Relaxed structures: C2/m TaSb2(001) on P21/c As2Se3(010)

8 cells of TaSb2(001) on 3 of As2Se3(010), with [120] along [001]; the film is strained by +2.5% and +1.5% in the plane and −1.4% along its normal. The learned potential PET-MAD placed the film on the substrate, for up to three pairs of terminations. DFT then relaxed up to 6 Å on each side of the interface, with the rest of the substrate held and the rest of the film rigid, and the same atoms of each slab alone.

The interface (60 As, 64 Sb, 90 Se and 32 Ta atoms), relaxed in r2SCAN+rVV10:
246
Lattice="4.197 12.1222 0 -12.9189 0 0 0 0 50.4" pbc="T T F"
Se -6.299 10.37 6.549
Se -1.993 10.37 6.549
Se 2.314 10.37 6.549
Se -10.54 4.961 6.704
Se -6.233 4.961 6.704
Se -1.927 4.961 6.704
As -4.759 12.05 7.398
As -0.453 12.05 7.398
As 3.853 12.05 7.398
As -8.979 3.297 7.54
As -4.673 3.297 7.54
As -0.366 3.297 7.54
Se -8.281 7.639 7.597
Se -3.975 7.639 7.597
Se 0.331 7.639 7.597
Se -10.387 1.573 8.537
Se -6.081 1.573 8.537
Se -1.774 1.573 8.537
As -6.867 9.346 8.632
As -2.561 9.346 8.632
As 1.745 9.346 8.632
As -6.868 6.024 8.75
As -2.561 6.024 8.75
As 1.745 6.024 8.75
Se -8.441 11.004 9.456
Se -4.135 11.004 9.456
Se 0.171 11.004 9.456
Se -8.396 4.325 9.633
Se -4.09 4.325 9.633
Se 0.216 4.325 9.633
Se -8.796 7.921 11.533
Se -4.489 7.921 11.533
Se -0.183 7.921 11.533
Se -8.742 1.185 11.818
Se -4.435 1.185 11.818
Se -0.129 1.185 11.818
As -10.304 6.195 12.38
As -5.997 6.195 12.38
As -1.691 6.195 12.38
As -10.311 2.859 12.599
As -6.005 2.859 12.599
As -1.698 2.859 12.599
Se -6.807 10.65 12.645
Se -2.501 10.65 12.645
Se 1.805 10.65 12.645
Se -8.906 4.589 13.605
Se -4.599 4.589 13.605
Se -0.293 4.589 13.605
As -8.212 8.92 13.652
As -3.906 8.92 13.652
As 0.4 8.92 13.652
As -12.402 0.134 13.87
As -8.096 0.134 13.87
As -3.79 0.134 13.87
Se -6.643 7.246 14.433
Se -2.337 7.246 14.433
Se 1.97 7.246 14.433
Se -10.894 1.86 14.718
Se -6.588 1.86 14.718
Se -2.281 1.86 14.718
Se -6.441 10.262 16.524
Se -2.134 10.262 16.524
Se 2.172 10.262 16.524
Se -10.692 4.877 16.809
Se -6.385 4.877 16.809
Se -2.079 4.877 16.809
As -4.932 11.988 17.371
As -0.626 11.988 17.371
As 3.68 11.988 17.371
As -9.122 3.203 17.59
As -4.816 3.203 17.59
As -0.51 3.203 17.59
Se -8.429 7.533 17.636
Se -4.123 7.533 17.636
Se 0.184 7.533 17.636
Se -10.527 1.472 18.596
Se -6.221 1.472 18.596
Se -1.915 1.472 18.596
As -7.024 9.264 18.643
As -2.717 9.264 18.643
As 1.589 9.264 18.643
As -7.031 5.927 18.861
As -2.725 5.927 18.861
As 1.582 5.927 18.861
Se -8.593 10.938 19.424
Se -4.287 10.938 19.424
Se 0.02 10.938 19.424
Se -8.539 4.201 19.709
Se -4.233 4.201 19.709
Se 0.074 4.201 19.709
Se -8.796 7.921 21.515
Se -4.489 7.921 21.515
Se -0.183 7.921 21.515
Se -8.742 1.185 21.8
Se -4.435 1.185 21.8
Se -0.129 1.185 21.8
As -10.304 6.195 22.362
As -5.997 6.195 22.362
As -1.691 6.195 22.362
As -10.311 2.859 22.581
As -6.005 2.859 22.581
As -1.698 2.859 22.581
Se -6.807 10.65 22.627
Se -2.501 10.65 22.627
Se 1.805 10.65 22.627
Se -8.906 4.589 23.587
Se -4.599 4.589 23.587
Se -0.293 4.589 23.587
As -8.212 8.92 23.634
As -3.906 8.92 23.634
As 0.4 8.92 23.634
As -12.402 0.134 23.852
As -8.096 0.134 23.852
As -3.79 0.134 23.852
Se -6.643 7.246 24.415
Se -2.337 7.246 24.415
Se 1.97 7.246 24.415
Se -10.894 1.86 24.7
Se -6.588 1.86 24.7
Se -2.281 1.86 24.7
Se -6.304 10.486 26.22
Se -2.819 10.289 26.767
Se -9.175 8.514 27.034
Se 1.785 11.381 26.975
Se -7.485 3.588 27.153
Se -2.94 5.161 27.217
As -7.65 6.729 27.34
As -4.664 11.723 27.44
As -0.642 0.538 27.58
Se 0.314 7.658 27.631
As -0.799 4.329 27.68
As -5.58 2.459 27.832
Se -10.401 4.877 27.881
As -7.101 9.103 28.024
As -1.147 10.502 28.519
Se -4.412 8.058 28.885
Se -1.609 2.4 29.099
Se -6.552 0.53 29.215
As -8.897 3.448 29.189
As 1.659 6.684 29.204
As -3.944 5.693 29.361
Se -8.482 11.217 29.45
Se -11.278 2 29.785
Se -7.908 6.645 29.929
As -2.299 8.429 29.894
As 2.491 9.682 29.897
Se -5.01 11.103 29.926
Se -3.571 0.418 30.049
Se -0.4 5.148 29.99
Se -5.663 3.478 30.093
Ta -11.081 0.081 31.402
Ta -0.129 2.941 31.397
Ta -7.701 4.497 31.394
Ta -2.304 6.183 31.442
Ta -9.869 7.599 31.383
Ta -4.37 9.033 31.428
Ta -5.448 1.357 31.533
Ta 0.893 10.664 31.631
Sb -10.603 4.736 32.039
Sb -7.457 9.298 32.025
Sb -8.486 1.704 32.073
Sb -3.043 3.272 32.093
Sb -5.223 6.284 32.097
Sb 0.147 7.847 32.06
Sb -2.07 10.775 32.141
Sb -0.978 0.22 32.18
Sb -11.422 1.922 33.629
Sb -6.047 3.408 33.624
Sb -0.667 4.956 33.596
Sb -8.219 6.459 33.582
Sb -5.065 11.008 33.565
Sb -2.833 7.988 33.677
Sb 2.566 9.456 33.685
Sb -3.854 0.415 33.769
Ta -8.929 3.661 34.149
Ta -5.744 8.227 34.139
Ta -6.77 0.636 34.177
Ta -1.382 2.186 34.192
Ta -3.547 5.19 34.171
Ta 1.825 6.695 34.154
Ta -0.377 9.728 34.216
Ta -7.923 11.236 34.161
Sb -1.03 0.121 36.148
Sb -8.58 1.636 36.148
Sb -3.211 3.152 36.148
Sb -10.761 4.667 36.148
Sb -5.391 6.182 36.148
Sb -0.022 7.698 36.148
Sb -7.572 9.213 36.148
Sb -2.203 10.728 36.148
Sb -10.845 -0.001 36.637
Sb -5.476 1.514 36.637
Sb -0.107 3.03 36.637
Sb -7.656 4.545 36.637
Sb -2.287 6.06 36.637
Sb -9.837 7.576 36.637
Sb -4.468 9.091 36.637
Sb 0.902 10.606 36.637
Ta 0.235 0.986 38.597
Ta -7.315 2.501 38.597
Ta -1.945 4.016 38.597
Ta -9.495 5.532 38.597
Ta -4.126 7.047 38.597
Ta 1.243 8.562 38.597
Ta -6.306 10.078 38.597
Ta -0.937 11.593 38.597
Sb -2.706 1.228 39.146
Sb -10.256 2.743 39.146
Sb -4.887 4.258 39.146
Sb 0.482 5.773 39.146
Sb -7.067 7.289 39.146
Sb -1.698 8.804 39.146
Sb -9.248 10.319 39.146
Sb -3.879 11.835 39.146
Sb -5.654 1.406 40.763
Sb -0.285 2.921 40.763
Sb -7.834 4.436 40.763
Sb -2.465 5.952 40.763
Sb -10.015 7.467 40.763
Sb -4.646 8.982 40.763
Sb 0.724 10.497 40.763
Sb -6.826 12.013 40.763
Ta -1.034 0.114 41.253
Ta -8.584 1.629 41.253
Ta -3.214 3.144 41.253
Ta -10.764 4.66 41.253
Ta -5.395 6.175 41.253
Ta -0.026 7.69 41.253
Ta -7.575 9.205 41.253
Ta -2.206 10.721 41.253
Sb -2.906 1.058 43.285
Sb -10.455 2.574 43.285
Sb -5.086 4.089 43.285
Sb 0.283 5.604 43.285
Sb -7.267 7.119 43.285
Sb -1.897 8.635 43.285
Sb 3.472 10.15 43.285
Sb -4.078 11.665 43.285
Sb -0.053 0.815 43.89
Sb -7.602 2.33 43.89
Sb -2.233 3.845 43.89
Sb -9.783 5.361 43.89
Sb -4.414 6.876 43.89
Sb 0.956 8.391 43.89
Sb -6.594 9.906 43.89
Sb -1.225 11.422 43.89

The strained slab of C2/m TaSb2(001) alone (64 Sb and 32 Ta atoms), relaxed in r2SCAN+rVV10:
96
Lattice="4.197 12.1222 0 -12.9189 0 0 0 0 25.6" pbc="T T F"
Sb -0.904 0.155 6.691
Sb -8.454 1.67 6.691
Sb -3.085 3.185 6.691
Sb -10.635 4.701 6.691
Sb -5.265 6.216 6.691
Sb 0.104 7.731 6.691
Sb -7.446 9.246 6.691
Sb -2.077 10.762 6.692
Ta -5.622 1.396 6.776
Ta -0.253 2.912 6.776
Ta -7.803 4.427 6.776
Ta -2.433 5.942 6.776
Ta -9.983 7.457 6.776
Ta -4.614 8.973 6.775
Ta 0.755 10.488 6.776
Ta -6.794 12.003 6.776
Sb -3.772 0.423 8.633
Sb -11.322 1.939 8.632
Sb -5.953 3.454 8.633
Sb -0.584 4.969 8.633
Sb -8.134 6.484 8.633
Sb -2.764 8 8.632
Sb 2.605 9.515 8.633
Sb -4.945 11.03 8.633
Ta -6.701 0.629 9.079
Ta -1.332 2.144 9.079
Ta -8.882 3.66 9.079
Ta -3.513 5.175 9.079
Ta 1.857 6.69 9.079
Ta -5.693 8.205 9.079
Ta -0.324 9.721 9.079
Ta -7.873 11.236 9.079
Sb -0.996 0.104 11.102
Sb -8.546 1.62 11.102
Sb -3.177 3.135 11.102
Sb -10.726 4.65 11.102
Sb -5.357 6.165 11.102
Sb 0.012 7.681 11.102
Sb -7.538 9.196 11.102
Sb -2.168 10.711 11.102
Sb -5.442 1.498 11.591
Sb -0.072 3.013 11.591
Sb -7.622 4.528 11.591
Sb -2.253 6.043 11.591
Sb -9.803 7.559 11.591
Sb -4.433 9.074 11.591
Sb 0.936 10.589 11.591
Sb -6.614 12.105 11.591
Ta 0.269 0.969 13.552
Ta -7.28 2.484 13.552
Ta -1.911 4 13.552
Ta -9.461 5.515 13.552
Ta -4.092 7.03 13.552
Ta 1.278 8.546 13.552
Ta -6.272 10.061 13.552
Ta -0.903 11.576 13.552
Sb -2.672 1.211 14.101
Sb -10.222 2.726 14.101
Sb -4.853 4.241 14.101
Sb 0.517 5.757 14.101
Sb -7.033 7.272 14.101
Sb -1.664 8.787 14.101
Sb -9.213 10.303 14.101
Sb -3.844 11.818 14.101
Sb -5.62 1.389 15.717
Sb -0.25 2.904 15.717
Sb -7.8 4.42 15.717
Sb -2.431 5.935 15.717
Sb -9.98 7.45 15.717
Sb -4.611 8.965 15.717
Sb 0.758 10.481 15.717
Sb -6.792 11.996 15.717
Ta -1 0.097 16.208
Ta -8.549 1.612 16.208
Ta -3.18 3.127 16.208
Ta -10.73 4.643 16.208
Ta -5.361 6.158 16.208
Ta 0.009 7.673 16.208
Ta -7.541 9.189 16.208
Ta -2.172 10.704 16.208
Sb -2.871 1.041 18.24
Sb -10.421 2.557 18.24
Sb -5.052 4.072 18.24
Sb 0.317 5.587 18.24
Sb -7.232 7.103 18.24
Sb -1.863 8.618 18.24
Sb 3.506 10.133 18.24
Sb -4.044 11.648 18.24
Sb -0.018 0.798 18.845
Sb -7.568 2.313 18.845
Sb -2.199 3.829 18.845
Sb -9.749 5.344 18.845
Sb -4.379 6.859 18.845
Sb 0.99 8.374 18.845
Sb -6.56 9.89 18.845
Sb -1.191 11.405 18.845
